Relaxed structures: Pnma SnSe(100) on R-3 La4Ti3O12(0001)

4 cells of SnSe(100) on 3 of La4Ti3O12(0001), with [021] along [10-10]; the film is strained by +4.3% and +1.2% in the plane and −1.7% along its normal. The learned potential PET-MAD placed the film on the substrate, for up to three pairs of terminations. DFT then relaxed up to 6 Å on each side of the interface, with the rest of the substrate held and the rest of the film rigid, and the same atoms of each slab alone.

The interface (36 La, 108 O, 32 Se, 32 Sn and 27 Ti atoms), relaxed in r2SCAN+rVV10:
235
Lattice="0 9.6121 0 -8.3244 -4.8061 0 0 0 60.48" pbc="T T F"
O -7.151 -3.61 6.911
O -5.1 -1.613 6.911
La -2.775 -1.595 6.881
O -7.169 0.423 6.91
O -1.62 0.423 6.91
O -4.377 1.196 6.911
O -7.875 3.193 6.911
La -5.55 3.211 6.881
O -2.325 3.193 6.911
La 0 3.211 6.881
O -4.394 5.229 6.91
O -1.602 6.003 6.911
Ti -5.551 -3.203 7.691
Ti -2.776 1.603 7.691
Ti -0.001 6.41 7.691
La -5.551 0.001 8.818
La -0.001 0.001 8.818
La -2.776 4.807 8.818
O -6.79 -2.079 9.024
O -3.133 -0.038 9.021
O -6.735 2.112 9.03
O -1.185 2.112 9.03
O -4.015 2.727 9.024
O -5.908 4.768 9.021
O -0.358 4.768 9.021
O -3.96 6.918 9.03
O -1.24 7.533 9.024
Ti -2.774 -1.602 10.162
Ti -5.549 3.204 10.162
Ti 0 3.204 10.162
O -7.986 -3.192 11.216
O -4.315 -1.093 11.219
O -7.105 -0.512 11.208
O -1.555 -0.512 11.208
O -5.211 1.615 11.216
O -7.09 3.713 11.219
O -1.54 3.713 11.219
O -4.33 4.294 11.208
O -2.436 6.421 11.216
La -5.55 -3.204 11.315
La -2.775 1.602 11.315
La 0 6.408 11.315
Ti -5.55 0 12.498
Ti 0 0 12.498
Ti -2.775 4.806 12.498
O -5.916 -1.638 13.314
O -3.948 0.502 13.314
O -6.785 1.136 13.314
O -1.236 1.136 13.314
O -3.141 3.168 13.314
O -6.723 5.308 13.314
O -1.173 5.308 13.314
O -4.01 5.942 13.314
O -0.366 7.974 13.314
La -2.775 -1.602 13.616
La -5.55 3.204 13.616
La 0 3.204 13.616
La -5.55 -3.204 15.314
La -2.775 1.602 15.314
La 0 6.408 15.314
O -7.958 -3.168 15.616
O -4.314 -1.136 15.616
O -7.151 -0.502 15.616
O -1.602 -0.502 15.616
O -5.183 1.638 15.616
O -7.089 3.67 15.616
O -1.539 3.67 15.616
O -4.377 4.304 15.616
O -2.409 6.444 15.616
Ti -5.55 0 16.432
Ti 0 0 16.432
Ti -2.775 4.806 16.432
La -2.775 -1.602 17.615
La -5.55 3.204 17.615
La 0 3.204 17.615
O -5.87 -1.604 17.733
O -4 0.525 17.733
O -6.778 1.079 17.733
O -1.229 1.079 17.733
O -3.095 3.202 17.733
O -6.775 5.331 17.733
O -1.226 5.331 17.733
O -4.004 5.885 17.733
O -0.32 8.008 17.733
Ti -5.55 -3.204 18.812
Ti -2.775 1.602 18.812
Ti 0 6.408 18.812
O -7.096 -2.681 19.892
O -4.324 -2.127 19.892
O -8.004 0.002 19.892
O -2.454 0.002 19.892
O -4.321 2.125 19.892
O -7.099 2.679 19.892
O -1.549 2.679 19.892
O -5.229 4.808 19.892
O -1.546 6.931 19.892
La -5.55 0 20.009
La 0 0 20.009
La -2.775 4.806 20.009
Ti -2.775 -1.602 21.192
Ti -5.55 3.204 21.192
Ti 0 3.204 21.192
O -6.723 -1.1 22.008
O -4.01 -0.466 22.008
O -5.916 1.566 22.008
O -0.366 1.566 22.008
O -3.948 3.706 22.008
O -6.785 4.34 22.008
O -1.236 4.34 22.008
O -3.141 6.372 22.008
O -1.173 8.512 22.008
La -5.55 -3.204 22.31
La -2.775 1.602 22.31
La 0 6.408 22.31
La -5.55 0 24.008
La 0 0 24.008
La -2.775 4.806 24.008
O -7.089 -2.738 24.31
O -4.377 -2.104 24.31
O -7.958 0.036 24.31
O -2.409 0.036 24.31
O -4.314 2.068 24.31
O -7.151 2.702 24.31
O -1.602 2.702 24.31
O -5.183 4.842 24.31
O -1.539 6.874 24.31
Ti -2.775 -1.602 25.126
Ti -5.55 3.204 25.126
Ti 0 3.204 25.126
La -2.783 1.603 26.314
La -5.554 6.404 26.309
La -0.001 6.412 26.314
O -4.016 -0.528 26.407
O -5.886 1.577 26.402
O -0.346 1.599 26.424
O -6.8 4.301 26.387
O -1.252 4.296 26.393
O -3.119 6.399 26.428
O -1.245 8.533 26.436
O -6.785 -1.098 26.451
O -4.039 3.74 26.463
Ti -5.54 -0.003 27.477
Ti -8.32 4.802 27.481
Ti -2.76 4.805 27.482
O -4.327 1.102 28.53
O -7.962 3.207 28.539
O -1.533 5.882 28.547
O -7.089 -3.715 28.557
O -5.161 -1.575 28.647
O -7.047 0.492 28.611
O -1.512 0.479 28.626
O -2.416 3.22 28.569
O -4.239 5.329 28.71
La -8.315 -1.604 28.767
La -5.558 3.223 28.77
La -2.758 7.994 28.758
Ti -2.813 1.577 29.879
Ti -5.577 6.377 29.943
Ti -0.006 6.436 29.888
O -4 2.739 30.647
O -1.196 7.598 30.625
O -6.726 -2.054 30.709
O -3.247 -0.015 30.689
O -6.761 2.067 30.725
O -1.266 2.081 30.727
O -6.091 4.811 30.712
O -0.385 4.823 30.688
La -5.603 0.035 30.805
La -2.742 4.688 30.838
La -0.079 0.046 30.894
O -4.04 6.702 31.019
Sn -4.54 -2.564 33.215
Sn -6.659 3.293 33.467
Sn -0.482 4.447 33.574
Sn -2.643 0.991 33.65
Se -8.268 -3.054 33.845
Se -4.086 4.311 33.751
Se -1.929 7.897 33.764
Se -6.226 0.604 33.872
Se -7.154 3.585 36.179
Se -0.975 4.838 36.247
Se -5.073 -2.417 36.254
Se -3.064 1.267 36.32
Sn -3.587 4.01 36.537
Sn -1.488 7.571 36.462
Sn -7.639 -3.334 36.575
Sn -5.597 0.204 36.725
Sn -7.811 -0.842 39.125
Sn -1.567 0.359 39.125
Sn -5.73 2.762 39.125
Sn -3.648 6.367 39.125
Se -4.165 -0.552 39.482
Se -2.084 3.052 39.482
Se -6.246 5.455 39.482
Se -0.003 6.657 39.482
Se -7.287 -1.153 41.826
Se -1.043 0.048 41.826
Se -5.205 2.451 41.826
Se -3.124 6.056 41.826
Sn -6.769 -3.848 42.184
Sn -4.688 -0.244 42.184
Sn -2.607 3.361 42.184
Sn -0.526 6.966 42.184
Sn -2.541 0.915 44.766
Sn -6.703 3.318 44.766
Sn -0.46 4.52 44.766
Sn -4.622 6.923 44.766
Se -8.265 -2.974 45.133
Se -6.184 0.631 45.133
Se -4.103 4.235 45.133
Se -2.022 7.84 45.133
Se -5.143 -2.37 47.466
Se -3.062 1.234 47.466
Se -7.224 3.637 47.466
Se -0.981 4.839 47.466
Sn -7.744 -3.285 47.834
Sn -5.663 0.319 47.834
Sn -3.582 3.924 47.834
Sn -1.501 7.528 47.834
Sn -7.791 -0.864 50.526
Sn -1.547 0.338 50.526
Sn -5.71 2.741 50.526
Sn -3.628 6.345 50.526
Se -4.159 -0.552 50.831
Se -8.321 1.851 50.831
Se -2.078 3.053 50.831
Se -6.24 5.456 50.831
Se -7.276 -1.154 53.201
Se -1.033 0.047 53.201
Se -5.195 2.45 53.201
Se -3.114 6.055 53.201
Sn -6.735 -3.867 53.5
Sn -4.654 -0.262 53.5
Sn -2.573 3.342 53.5
Sn -0.491 6.947 53.5

The strained slab of Pnma SnSe(100) alone (32 Se and 32 Sn atoms), relaxed in r2SCAN+rVV10:
64
Lattice="0 9.6121 0 -8.3244 -4.8061 0 0 0 33.6" pbc="T T F"
Sn -4.706 -2.711 6.834
Sn -2.624 0.893 6.835
Sn -6.786 3.297 6.835
Sn -0.543 4.498 6.834
Se -6.248 0.583 7.122
Se -0.005 1.784 7.122
Se -4.167 4.188 7.122
Se -2.086 7.791 7.122
Se -5.204 -2.423 9.492
Se -3.123 1.182 9.492
Se -7.285 3.585 9.492
Se -1.043 4.786 9.492
Sn -7.824 -3.313 9.807
Sn -5.743 0.292 9.807
Sn -3.662 3.896 9.807
Sn -1.581 7.5 9.807
Sn -7.849 -0.884 12.452
Sn -1.605 0.317 12.452
Sn -5.768 2.72 12.452
Sn -3.686 6.325 12.452
Se -4.203 -0.595 12.809
Se -2.122 3.01 12.809
Se -6.284 5.413 12.809
Se -0.041 6.615 12.809
Se -7.324 -1.195 15.154
Se -1.081 0.006 15.154
Se -5.243 2.409 15.154
Se -3.162 6.014 15.154
Sn -6.807 -3.89 15.512
Sn -4.726 -0.286 15.512
Sn -2.645 3.319 15.512
Sn -0.564 6.923 15.512
Sn -2.579 0.873 18.094
Sn -6.741 3.276 18.094
Sn -0.498 4.478 18.094
Sn -4.66 6.881 18.094
Se -8.303 -3.016 18.46
Se -6.222 0.589 18.46
Se -4.141 4.193 18.46
Se -2.059 7.798 18.46
Se -5.181 -2.413 20.794
Se -3.1 1.192 20.794
Se -7.262 3.595 20.794
Se -1.019 4.797 20.794
Sn -7.782 -3.327 21.162
Sn -5.701 0.277 21.162
Sn -3.62 3.882 21.162
Sn -1.539 7.486 21.162
Sn -7.829 -0.906 23.854
Sn -1.585 0.296 23.854
Sn -5.747 2.699 23.854
Sn -3.666 6.303 23.854
Se -4.197 -0.594 24.159
Se -2.116 3.01 24.159
Se -6.278 5.414 24.159
Se -0.035 6.615 24.159
Se -7.314 -1.196 26.529
Se -1.071 0.005 26.529
Se -5.233 2.408 26.529
Se -3.152 6.013 26.529
Sn -6.773 -3.909 26.828
Sn -4.692 -0.304 26.828
Sn -2.611 3.3 26.828
Sn -0.529 6.905 26.828
